Relaxed point defects in Ag2HgGeTe2S2 (C2)

Each is one defect in a periodic cell, named by the atoms that it adds and removes. Nearby atoms may have rearranged, and its site needn't be the most stable one. Unless it was free, the lattice is the bulk crystal's, which may come from another functional.

One interstitial Zn atom (Ag12Ge6Hg6S12Te12Zn, charge +2), relaxed in r2SCAN+rVV10:
49
Lattice="4.1327 -8.8929 5.4029 4.1327 8.8929 5.4029 -5.0205 0 10.7058" pbc="T T T"
S 0.504 -1.559 1.981
Ag 1.627 3.25 3.644
Ag 1.729 -2.68 3.817
Te -0.251 1.266 4.466
Hg 4.136 -6.307 5.423
Hg 4.135 -0.406 5.426
Hg 4.136 5.601 5.411
Te 1.851 4.241 6.217
Te 1.836 -1.631 6.343
Ag -0.191 0.396 7.077
S 4.712 -4.407 7.2
S 4.774 1.55 7.232
S -1.929 -1.43 7.334
Ge 3.012 2.689 7.925
Ge 2.911 -3.348 7.996
Ge 2.883 8.529 8.083
S 1.15 -4.481 8.797
S 1.349 1.406 8.812
Ag 5.898 0.161 8.95
Ag -0.828 2.885 8.903
Ag -0.704 -2.804 9.024
Te 4.025 -1.813 9.825
Te -2.777 1.149 9.925
Te 3.786 4.167 10.008
Zn 1.608 2.682 10.749
Hg 1.625 -6.292 10.778
Hg 1.622 -1.054 10.783
Hg 1.599 5.911 10.766
Te -0.572 4.165 11.515
Te 6.027 1.126 11.581
Te -0.794 -1.854 11.674
Ag 3.98 -2.815 12.448
Ag -2.636 0.141 12.532
Ag 4.092 2.854 12.62
S 2.102 -4.472 12.718
S 1.888 1.4 12.678
Ge 0.357 8.541 13.434
Ge 0.325 -3.354 13.522
Ge 0.222 2.677 13.585
S 5.167 -1.445 14.171
S -1.464 -4.432 14.311
S -1.53 1.525 14.268
Ag 3.455 0.406 14.411
Te 1.399 -1.61 15.152
Te 1.396 4.259 15.263
Te 3.486 1.253 17.033
Ag 1.518 -2.646 17.675
Ag 1.63 3.269 17.831
S 2.74 -1.554 19.532

One interstitial Zn atom (Ag12Ge6Hg6S12Te12Zn), loosely relaxed in r2SCAN+rVV10:
49
Lattice="4.1327 -8.8929 5.4029 4.1327 8.8929 5.4029 -5.0205 0 10.7058" pbc="T T T"
S 0.604 -1.337 1.92
Ag 1.661 -2.778 3.643
Ag 1.653 3.36 3.646
Te -0.19 1.322 4.456
Hg 4.061 -6.226 5.373
Hg 3.689 -0.544 5.547
Hg 3.995 5.707 5.675
Te 1.499 -1.94 6.34
Te 1.736 4.23 6.312
Ag -0.162 0.329 7.026
S 4.59 -4.357 7.222
S 4.557 1.477 7.174
S -2.028 -1.451 7.276
Ge 2.784 -3.358 8.121
Ge 2.816 2.586 8.061
Ge 2.907 8.625 8.05
Ag -0.826 2.834 8.546
S 1.081 -4.549 8.931
Ag -0.84 -2.9 8.927
Ag 5.882 0.338 8.929
S 1.16 1.356 8.872
Te 3.944 -1.696 9.785
Te -2.841 1.282 9.793
Te 3.901 4.133 9.887
Hg 1.706 -6.293 10.921
Hg 1.678 5.482 10.936
Hg 1.862 -0.39 11.106
Te -0.716 4.194 11.105
Te -0.56 -1.722 11.48
Te 5.961 1.225 11.59
Ag -2.374 0.223 12.318
Ag 3.997 -2.537 12.428
Ag 4.023 3.154 12.503
S 2.124 -4.281 12.653
S 2.07 1.563 12.768
Ge 0.275 -3.25 13.406
Ge 0.287 8.525 13.434
Zn -0.677 3.554 13.54
Ag 3.557 0.031 14.041
S -1.478 -4.444 14.094
S 5.409 -1.551 14.25
S -1.548 1.516 14.252
Ge 0.87 1.444 14.804
Te 1.094 -1.544 15.238
Te 1.142 4.37 15.226
Te 3.579 1.12 16.869
Ag 1.721 -2.886 17.696
Ag 1.64 3.021 17.687
S 2.638 -1.486 19.554

One interstitial Zn atom (Ag12Ge6Hg6S12Te12Zn, charge +1, atomic moments summing to 0.7 μB), relaxed in r2SCAN+rVV10:
49
Lattice="4.1327 -8.8929 5.4029 4.1327 8.8929 5.4029 -5.0205 0 10.7058" pbc="T T T"
S 0.506 -1.542 1.951
Ag 1.634 3.256 3.655
Ag 1.699 -2.683 3.79
Te -0.245 1.259 4.449
Hg 4.128 -6.266 5.414
Hg 4.14 -0.477 5.417
Hg 4.135 5.58 5.41
Te 1.869 4.228 6.236
Te 1.807 -1.665 6.343
Ag -0.17 0.415 7.066
S 4.706 -4.396 7.215
S 4.806 1.488 7.189
S -1.915 -1.388 7.379
Ge 3.062 2.642 7.943
Ge 2.901 -3.347 8.017
Ge 2.879 8.546 8.045
S 1.155 -4.493 8.831
S 1.344 1.377 8.833
Ag -0.811 2.871 8.853
Ag -0.706 -2.819 9.015
Ag 5.857 0.144 8.977
Te 4.009 -1.832 9.846
Te -2.787 1.195 9.937
Te 3.75 4.185 10.048
Zn 1.617 2.713 10.749
Hg 1.625 -6.328 10.774
Hg 1.609 -0.903 10.759
Hg 1.6 5.993 10.769
Te -0.538 4.166 11.481
Te 6.027 1.175 11.57
Te -0.781 -1.865 11.665
Ag 3.981 -2.836 12.474
Ag -2.595 0.138 12.51
S 2.096 -4.489 12.687
S 1.891 1.382 12.668
Ag 4.075 2.864 12.655
Ge 0.338 -3.355 13.504
Ge 0.359 8.555 13.474
Ge 0.18 2.64 13.568
S 5.156 -1.401 14.136
S -1.466 -4.416 14.292
S -1.555 1.48 14.307
Ag 3.437 0.428 14.414
Te 1.438 -1.654 15.152
Te 1.38 4.24 15.248
Te 3.484 1.245 17.048
Ag 1.543 -2.661 17.703
Ag 1.622 3.262 17.826
S 2.737 -1.545 19.559
